Monoclinic NaCdInS3 from first principles

NaCdInS3 was built from AgCdInS3 (Cm; itself a constructed crystal) by replacing Ag by Na.

HSE06: hybrid DFT (VASP), gave the structure
r2SCAN: meta-GGA DFT (VASP), relaxed for itself
PET-OMat-S: machine-learned potential, relaxed for itself
LAK: meta-GGA DFT (VASP), at the HSE06 geometry

Computing times, on virtual CPUs of a shared Intel Xeon server
Method | k-points | One run
HSE06 (VASP) | 3×2×3 | not given
r2SCAN (VASP) | 6×5×6 | not given
LAK (VASP) | 6×5×6 | not given
TASK (GPAW) | 6×5×6 | 6.1 min on 2 CPUs
TPSSh (VASP) | 3×3×3 | not given
PET-OMat-S | n/a | under 1 s on 1 CPU
One run is the wall time to compute the 6-atom cell from scratch, at fixed geometry with those k-points, plus any analysis of its bands, orbitals and charges, which differs between methods. Semilocal runs correct the energies, forces and stresses of HSE06 (VASP) for a coarse k-mesh, and a single run's time leaves them out.

The formation energy's elemental references include the S8 molecule. The HSE06 k-mesh is coarse, which can put its gap about 0.1 eV off.

The crystal is monoclinic (Cm). Its primitive cell in POSCAR format:
NaCdInS3
1.0
0 4.0992 0
-2.6346 0 5.5495
7.0285 -2.0496 -0.0704
S Na Cd In
3 1 1 1
Direct
0.8232 0.1035 0.6463
0.4982 0.7216 0.9964
0.1795 0.4405 0.3589
0.9998 0.0076 0.9996
0.6653 0.6707 0.3306
0.3351 0.355 0.6702

Na has 4 S at 2.69 to 2.79 Å; Cd has 4 S at 2.50 to 2.61 Å; In has 4 S at 2.41 to 2.53 Å.

Property | Method and value
Band gap (eV) | HSE06 gives 2.39, r2SCAN gives 1.74, LAK gives 2.00
Formation energy (eV/atom) | HSE06 gives −0.876, r2SCAN gives −0.955, PET-OMat-S gives −0.782
Volume per atom (Å³) | HSE06 gives 26.52, r2SCAN gives 26.38, PET-OMat-S gives 27.21
Bulk modulus (GPa) | PET-OMat-S gives 38
Harmonic-mean electron mass (m_e) | r2SCAN gives 0.244

In HSE06 the gap is nearly direct. Local-orbital LDA in the program SIESTA disagrees on the band gap, giving 1.10 eV.

At 0 K, PET-OMat-S finds no imaginary vibration in a supercell of 24 atoms.